Relaxed crystal structures

MnB2S4 (I-4), relaxed in r2SCAN:
{"group": "I-4", "cell": {"a": 5.292, "c": 8.174}, "sites": [["Mn", "2a", 0, 0, 0], ["B", "2b", 0, 0, 0.5], ["B", "2c", 0, 0.5, 0.25], ["S", "8g", 0.1838, 0.2386, 0.3653]]}

MnB2O4 (I-4), relaxed in r2SCAN:
{"group": "I-4", "cell": {"a": 4.353, "c": 6.426}, "sites": [["Mn", "2a", 0, 0, 0], ["B", "2b", 0, 0, 0.5], ["B", "2c", 0, 0.5, 0.25], ["O", "8g", 0.1373, 0.2483, 0.3727]]}

MnAl2O4 (I-4), relaxed in r2SCAN:
{"group": "I-4", "cell": {"a": 4.641, "c": 8.135}, "sites": [["Mn", "2a", 0, 0, 0], ["Al", "2b", 0, 0, 0.5], ["Al", "2c", 0, 0.5, 0.25], ["O", "8g", 0.1823, 0.2624, 0.3817]]}
